Relaxed crystal structures

La5Ni2Cu5 (C2/m), relaxed in r2SCAN:
{"group": "C2/m", "cell": {"a": 15.729, "b": 4.008, "c": 11.492, "beta": 131.96}, "sites": [["La", "2a", 0, 0, 0], ["La", "4i", 0.3015, 0, 0.4055], ["La", "4i", 0.3852, 0, 0.1885], ["Ni", "4i", 0.3859, 0, 0.7375], ["Cu", "2c", 0, 0, 0.5], ["Cu", "4i", 0.0697, 0, 0.3332], ["Cu", "4i", 0.2929, 0, 0.8527]]}

HoNiCu4 (P-6m2), relaxed in r2SCAN:
{"group": "P-6m2", "cell": {"a": 4.915, "c": 4.021}, "sites": [["Ho", "1a", 0, 0, 0], ["Ni", "1c", "1/3", "2/3", 0], ["Cu", "1e", "2/3", "1/3", 0], ["Cu", "3k", 0.4991, 0.5009, 0.5]]}

HoNiCu4 (Cmmm), relaxed in r2SCAN:
{"group": "Cmmm", "cell": {"a": 4.938, "b": 8.575, "c": 3.976}, "sites": [["Ho", "2a", 0, 0, 0], ["Cu", "4i", 0, 0.3363, 0], ["Ni", "2c", 0.5, 0, 0.5], ["Cu", "4f", 0.25, 0.25, 0.5]]}

HoNiCu4 (P-6m2), relaxed in PBEsol:
{"group": "P-6m2", "cell": {"a": 4.883, "c": 4.01}, "sites": [["Ho", "1a", 0, 0, 0], ["Ni", "1c", "1/3", "2/3", 0], ["Cu", "1e", "2/3", "1/3", 0], ["Cu", "3k", 0.4992, 0.5008, 0.5]]}

NiCuAl (P4mm), relaxed in r2SCAN:
{"group": "P4mm", "cell": {"a": 2.856, "c": 8.584}, "sites": [["Al", "1a", 0, 0, 0], ["Ni", "1b", 0.5, 0.5, 0.1656], ["Al", "1a", 0, 0, 0.3357], ["Ni", "1b", 0.5, 0.5, 0.4924], ["Cu", "1a", 0, 0, 0.6598], ["Cu", "1b", 0.5, 0.5, 0.8235]]}

Ni3Cu13 (C2/m), relaxed in r2SCAN:
{"group": "C2/m", "cell": {"a": 8.659, "b": 5.035, "c": 8.661, "beta": 108.86}, "sites": [["Ni", "2a", 0, 0, 0], ["Ni", "4i", 0.2485, 0, 0.2487], ["Cu", "2b", 0, 0.5, 0], ["Cu", "4e", 0.25, 0.25, 0], ["Cu", "4i", 0.7499, 0, 0.2503], ["Cu", "8j", -0.0006, 0.2492, 0.2486], ["Cu", "2c", 0, 0, 0.5], ["Cu", "2d", 0, 0.5, 0.5], ["Cu", "4f", 0.25, 0.25, 0.5]]}
